Relaxed structures from a DFT study of cyclo[CH2CH2CH2CH2CHCH] adsorbed on Si-terminated Mo3Si(110)

They can include metastable forms and reference structures, such as a clean host or a free molecule. Learned potentials proposed many of the starting structures, and made any amorphous part.

A slab (C6H10Mo48Si24), relaxed in rev-vdW-DF2 with the first 32 atoms held:
88
Lattice="11.9807 0 0 -3.9936 11.2955 0 0 0 25" pbc="T T F"
Si 5.99 0 6
Si 9.984 1.412 6
Si 1.997 2.824 6
Si 5.99 4.236 6
Si -1.997 5.648 6
Si 1.997 7.06 6
Si 5.99 8.472 6
Si -1.997 9.884 6
Mo 0.499 0.706 6.865
Mo 3.494 0.706 6.865
Mo -0.499 3.53 6.865
Mo 8.486 3.53 6.865
Mo 4.493 6.354 6.865
Mo 7.488 6.354 6.865
Mo 0.499 9.178 6.865
Mo 3.494 9.178 6.865
Mo 7.987 0.706 7.729
Mo 5.99 2.118 7.729
Mo 3.994 3.53 7.729
Mo 1.997 4.942 7.729
Mo 0 6.354 7.729
Mo -1.997 7.766 7.729
Mo 7.987 9.178 7.729
Mo 5.99 10.589 7.729
Mo 1.498 2.118 8.594
Mo 10.483 2.118 8.594
Mo 6.489 4.942 8.594
Mo 9.485 4.942 8.594
Mo 2.496 7.766 8.594
Mo 5.491 7.766 8.594
Mo -1.498 10.589 8.594
Mo 1.498 10.589 8.594
Si 0.009 0.014 9.438
Si 3.984 1.397 9.438
Si 7.996 2.836 9.442
Si -0.009 4.222 9.436
Si 4.003 5.661 9.438
Si 7.977 7.046 9.437
Si 0.011 8.487 9.44
Si 3.983 9.87 9.438
Mo 9.423 0.623 10.315
Mo 6.551 0.793 10.324
Mo 5.433 3.444 10.314
Mo 2.557 3.614 10.318
Mo 1.438 6.27 10.316
Mo -1.438 6.438 10.311
Mo -2.555 9.093 10.317
Mo 6.549 9.263 10.318
Mo 1.996 0.704 11.163
Mo 0.001 2.12 11.16
Mo 9.985 3.533 11.163
Mo 7.99 4.943 11.167
Mo 5.992 6.356 11.161
Mo 3.992 7.765 11.163
Mo 1.997 9.179 11.165
Mo 0.001 10.59 11.165
Mo 4.445 2.052 12.104
Mo 7.539 2.188 12.123
Mo 0.45 4.882 12.102
Mo 3.533 5.01 12.105
Mo 8.447 7.699 12.104
Mo -0.463 7.817 12.099
Mo 4.446 10.521 12.104
Mo 7.539 10.648 12.105
Si 6.038 0.068 12.694
Si 9.948 1.335 12.673
Si 2.038 2.888 12.688
Si 5.931 4.175 12.673
Si -1.956 5.704 12.702
Si 1.947 6.998 12.69
Si 6.037 8.533 12.688
Si -2.038 9.816 12.69
H 8.226 3.022 14.478
H -1.051 2.999 14.795
H 7.179 5.108 15.074
C 8.109 3.202 15.572
H -0.673 5.508 15.557
H 9.132 6.561 15.613
C -1.567 4.883 15.651
C 9.201 5.469 15.666
C 10.618 3.404 15.781
C 7.918 4.703 15.792
H 7.213 2.645 15.885
H 9.464 1.595 16.127
C 9.361 2.681 16.279
H -0.509 3.208 16.452
H 7.48 4.892 16.791
H 9.253 2.843 17.366

A slab (C6H10Mo48Si24), relaxed in rev-vdW-DF2 with the first 32 atoms held:
88
Lattice="11.9807 0 0 -3.9936 11.2955 0 0 0 25" pbc="T T F"
Si 5.99 0 6
Si 9.984 1.412 6
Si 1.997 2.824 6
Si 5.99 4.236 6
Si -1.997 5.648 6
Si 1.997 7.06 6
Si 5.99 8.472 6
Si -1.997 9.884 6
Mo 0.499 0.706 6.865
Mo 3.494 0.706 6.865
Mo -0.499 3.53 6.865
Mo 8.486 3.53 6.865
Mo 4.493 6.354 6.865
Mo 7.488 6.354 6.865
Mo 0.499 9.178 6.865
Mo 3.494 9.178 6.865
Mo 7.987 0.706 7.729
Mo 5.99 2.118 7.729
Mo 3.994 3.53 7.729
Mo 1.997 4.942 7.729
Mo 0 6.354 7.729
Mo -1.997 7.766 7.729
Mo 7.987 9.178 7.729
Mo 5.99 10.589 7.729
Mo 1.498 2.118 8.594
Mo 10.483 2.118 8.594
Mo 6.489 4.942 8.594
Mo 9.485 4.942 8.594
Mo 2.496 7.766 8.594
Mo 5.491 7.766 8.594
Mo -1.498 10.589 8.594
Mo 1.498 10.589 8.594
Si 0.004 0.005 9.449
Si 3.983 1.398 9.435
Si 7.997 2.834 9.437
Si -0.009 4.222 9.435
Si 4.002 5.66 9.435
Si 7.973 7.047 9.437
Si 0.006 8.484 9.438
Si 3.984 9.865 9.437
Mo 9.435 0.612 10.306
Mo 6.548 0.791 10.316
Mo 5.429 3.444 10.317
Mo 2.554 3.612 10.32
Mo 1.437 6.267 10.317
Mo -1.438 6.437 10.317
Mo -2.568 9.102 10.314
Mo 6.553 9.269 10.333
Mo 1.992 0.705 11.162
Mo 0.001 2.113 11.16
Mo 9.984 3.528 11.157
Mo 7.984 4.935 11.159
Mo 5.987 6.35 11.16
Mo 3.991 7.761 11.16
Mo 1.991 9.172 11.16
Mo 0.001 10.59 11.157
Mo 4.445 2.051 12.103
Mo 7.524 2.181 12.107
Mo 0.453 4.874 12.103
Mo 3.543 5.01 12.1
Mo 8.431 7.684 12.084
Mo -0.452 7.82 12.107
Mo 4.436 10.513 12.081
Mo 7.543 10.678 12.213
Si 6.032 0.059 12.687
Si 9.917 1.349 12.654
Si 2.039 2.886 12.689
Si 5.943 4.17 12.689
Si -1.954 5.704 12.687
Si 1.951 6.992 12.69
Si 6.036 8.537 12.686
Si -2.025 9.801 12.666
H 1.08 0.519 14.629
H 11.046 2.296 14.872
H 8.14 9.606 14.984
C 0.1 0.42 15.107
H 8.973 0.534 15.321
C 7.557 10.482 15.281
H 5.657 9.505 15.457
C -0.515 1.666 15.682
C 6.269 10.239 16.012
H 0.291 2.28 16.119
C 9.47 0.229 16.259
C 10.391 1.357 16.73
H 8.671 0.045 16.994
H 9.81 2.266 16.951
H 6.513 9.746 16.973
H 10.881 1.054 17.672

A slab (C6H10Mo48Si24), relaxed in rev-vdW-DF2 with the first 32 atoms held:
88
Lattice="11.9807 0 0 -3.9936 11.2955 0 0 0 25" pbc="T T F"
Si 5.99 0 6
Si 9.984 1.412 6
Si 1.997 2.824 6
Si 5.99 4.236 6
Si -1.997 5.648 6
Si 1.997 7.06 6
Si 5.99 8.472 6
Si -1.997 9.884 6
Mo 0.499 0.706 6.865
Mo 3.494 0.706 6.865
Mo -0.499 3.53 6.865
Mo 8.486 3.53 6.865
Mo 4.493 6.354 6.865
Mo 7.488 6.354 6.865
Mo 0.499 9.178 6.865
Mo 3.494 9.178 6.865
Mo 7.987 0.706 7.729
Mo 5.99 2.118 7.729
Mo 3.994 3.53 7.729
Mo 1.997 4.942 7.729
Mo 0 6.354 7.729
Mo -1.997 7.766 7.729
Mo 7.987 9.178 7.729
Mo 5.99 10.589 7.729
Mo 1.498 2.118 8.594
Mo 10.483 2.118 8.594
Mo 6.489 4.942 8.594
Mo 9.485 4.942 8.594
Mo 2.496 7.766 8.594
Mo 5.491 7.766 8.594
Mo -1.498 10.589 8.594
Mo 1.498 10.589 8.594
Si 0.011 0.013 9.436
Si 3.984 1.399 9.438
Si 7.996 2.838 9.437
Si -0.009 4.224 9.44
Si 4.003 5.662 9.439
Si 7.978 7.046 9.438
Si 0.011 8.486 9.438
Si 3.983 9.868 9.44
Mo 9.425 0.622 10.312
Mo 6.55 0.79 10.318
Mo 5.431 3.445 10.318
Mo 2.554 3.616 10.318
Mo 1.437 6.267 10.323
Mo -1.436 6.438 10.314
Mo -2.555 9.092 10.317
Mo 6.548 9.261 10.316
Mo 1.996 0.706 11.162
Mo -0.002 2.116 11.16
Mo 9.984 3.527 11.162
Mo 7.987 4.941 11.159
Mo 5.99 6.355 11.164
Mo 3.993 7.766 11.165
Mo 1.997 9.177 11.165
Mo 0.001 10.591 11.164
Mo 4.453 2.051 12.106
Mo 7.539 2.179 12.106
Mo 0.449 4.874 12.118
Mo 3.542 5.007 12.106
Mo 8.436 7.705 12.106
Mo -0.452 7.834 12.104
Mo 4.458 10.54 12.102
Mo 7.53 10.656 12.098
Si 6.04 0.063 12.691
Si 9.95 1.359 12.703
Si 2.05 2.884 12.682
Si 5.949 4.172 12.688
Si -1.959 5.725 12.673
Si 1.95 6.993 12.693
Si 6.033 8.539 12.69
Si -2.044 9.822 12.687
H -0.415 4.009 14.538
H 8.833 3.881 14.675
H 0.153 1.527 15.213
H 7.968 1.783 15.517
C -0.727 2.123 15.477
C -0.55 3.605 15.572
H 10.038 0.409 15.672
C 10.08 1.502 15.708
C 8.916 3.73 15.767
C 8.818 2.231 16.064
H 0.399 3.837 16.086
H -1.686 5.389 16.061
H 8.07 4.268 16.221
C 10.25 4.305 16.251
H 8.597 2.061 17.136
H 10.33 4.17 17.344

A slab (C6H10Mo48Si24), relaxed in rev-vdW-DF2 with the first 32 atoms held:
88
Lattice="11.9807 0 0 -3.9936 11.2955 0 0 0 25" pbc="T T F"
Si 5.99 0 6
Si 9.984 1.412 6
Si 1.997 2.824 6
Si 5.99 4.236 6
Si -1.997 5.648 6
Si 1.997 7.06 6
Si 5.99 8.472 6
Si -1.997 9.884 6
Mo 0.499 0.706 6.865
Mo 3.494 0.706 6.865
Mo -0.499 3.53 6.865
Mo 8.486 3.53 6.865
Mo 4.493 6.354 6.865
Mo 7.488 6.354 6.865
Mo 0.499 9.178 6.865
Mo 3.494 9.178 6.865
Mo 7.987 0.706 7.729
Mo 5.99 2.118 7.729
Mo 3.994 3.53 7.729
Mo 1.997 4.942 7.729
Mo 0 6.354 7.729
Mo -1.997 7.766 7.729
Mo 7.987 9.178 7.729
Mo 5.99 10.589 7.729
Mo 1.498 2.118 8.594
Mo 10.483 2.118 8.594
Mo 6.489 4.942 8.594
Mo 9.485 4.942 8.594
Mo 2.496 7.766 8.594
Mo 5.491 7.766 8.594
Mo -1.498 10.589 8.594
Mo 1.498 10.589 8.594
Si 0.003 0.005 9.449
Si 3.984 1.398 9.435
Si 7.997 2.833 9.438
Si -0.01 4.221 9.435
Si 4.003 5.66 9.435
Si 7.972 7.045 9.437
Si 0.006 8.484 9.438
Si 3.986 9.866 9.437
Mo 9.438 0.613 10.316
Mo 6.548 0.79 10.317
Mo 5.43 3.443 10.316
Mo 2.555 3.613 10.318
Mo 1.437 6.267 10.316
Mo -1.437 6.437 10.316
Mo -2.568 9.101 10.306
Mo 6.555 9.269 10.333
Mo 1.992 0.705 11.159
Mo 0 2.114 11.163
Mo 9.983 3.53 11.158
Mo 7.984 4.934 11.159
Mo 5.987 6.349 11.159
Mo 3.991 7.762 11.159
Mo 1.991 9.173 11.159
Mo -0.002 10.588 11.158
Mo 4.444 2.053 12.103
Mo 7.522 2.18 12.108
Mo 0.452 4.875 12.103
Mo 3.543 5.011 12.099
Mo 8.432 7.685 12.08
Mo -0.454 7.819 12.107
Mo 4.434 10.51 12.085
Mo 7.556 10.675 12.219
Si 6.029 0.059 12.688
Si 9.914 1.355 12.668
Si 2.041 2.888 12.686
Si 5.942 4.17 12.689
Si -1.956 5.706 12.687
Si 1.95 6.993 12.688
Si 6.036 8.536 12.684
Si -2.035 9.798 12.652
H 0.006 1.235 14.677
H 2.461 0.629 14.85
H 6.421 10.713 14.963
C 0.355 0.284 15.092
H 8.052 8.492 15.202
C 7.465 10.559 15.245
H -1.488 9.546 15.28
C 1.76 0.257 15.619
C 7.831 9.281 15.948
C -1.801 10.175 16.134
H 1.81 1.003 16.436
H 6.958 8.914 16.513
H -0.915 10.278 16.779
C -2.939 9.469 16.871
H -2.603 8.494 17.254
H -3.24 10.072 17.746

A slab (C6H10Mo48Si24), relaxed in rev-vdW-DF2 with the first 32 atoms held:
88
Lattice="11.9807 0 0 -3.9936 11.2955 0 0 0 25" pbc="T T F"
Si 5.99 0 6
Si 9.984 1.412 6
Si 1.997 2.824 6
Si 5.99 4.236 6
Si -1.997 5.648 6
Si 1.997 7.06 6
Si 5.99 8.472 6
Si -1.997 9.884 6
Mo 0.499 0.706 6.865
Mo 3.494 0.706 6.865
Mo -0.499 3.53 6.865
Mo 8.486 3.53 6.865
Mo 4.493 6.354 6.865
Mo 7.488 6.354 6.865
Mo 0.499 9.178 6.865
Mo 3.494 9.178 6.865
Mo 7.987 0.706 7.729
Mo 5.99 2.118 7.729
Mo 3.994 3.53 7.729
Mo 1.997 4.942 7.729
Mo 0 6.354 7.729
Mo -1.997 7.766 7.729
Mo 7.987 9.178 7.729
Mo 5.99 10.589 7.729
Mo 1.498 2.118 8.594
Mo 10.483 2.118 8.594
Mo 6.489 4.942 8.594
Mo 9.485 4.942 8.594
Mo 2.496 7.766 8.594
Mo 5.491 7.766 8.594
Mo -1.498 10.589 8.594
Mo 1.498 10.589 8.594
Si 0.009 0.013 9.438
Si 3.984 1.398 9.438
Si 7.996 2.837 9.439
Si -0.01 4.221 9.442
Si 4.004 5.659 9.439
Si 7.977 7.046 9.438
Si 0.008 8.486 9.437
Si 3.985 9.871 9.438
Mo 9.425 0.621 10.32
Mo 6.55 0.789 10.32
Mo 5.431 3.445 10.317
Mo 2.555 3.613 10.317
Mo 1.438 6.269 10.307
Mo -1.439 6.436 10.315
Mo -2.559 9.094 10.318
Mo 6.547 9.261 10.32
Mo 1.996 0.705 11.162
Mo -0.001 2.118 11.165
Mo 9.984 3.529 11.164
Mo 7.988 4.942 11.164
Mo 5.989 6.354 11.164
Mo 3.99 7.762 11.16
Mo 1.996 9.175 11.158
Mo 0 10.589 11.162
Mo 4.445 2.051 12.102
Mo 7.535 2.182 12.108
Mo 0.472 4.9 12.11
Mo 3.535 5.011 12.109
Mo 8.44 7.699 12.105
Mo -0.451 7.83 12.095
Mo 4.447 10.524 12.107
Mo 7.536 10.657 12.105
Si 6.036 0.061 12.691
Si 9.94 1.349 12.692
Si 2.043 2.888 12.687
Si 5.945 4.17 12.685
Si -1.948 5.712 12.686
Si 1.957 7.019 12.695
Si 6.035 8.536 12.691
Si -2.04 9.818 12.689
H 3.547 5.265 14.698
H 0.81 5.031 14.892
H 3.808 7.888 15.025
H 1.573 8.772 15.282
H -0.298 7.116 15.352
C 3.007 7.223 15.364
C 1.754 7.711 15.491
C 3.367 5.803 15.665
C 0.885 5.389 15.94
C 0.592 6.89 15.968
H 4.342 5.763 16.178
H 2.469 3.982 16.43
H 0.119 4.838 16.507
C 2.287 5.068 16.465
H 0.328 7.218 16.992
H 2.357 5.37 17.525
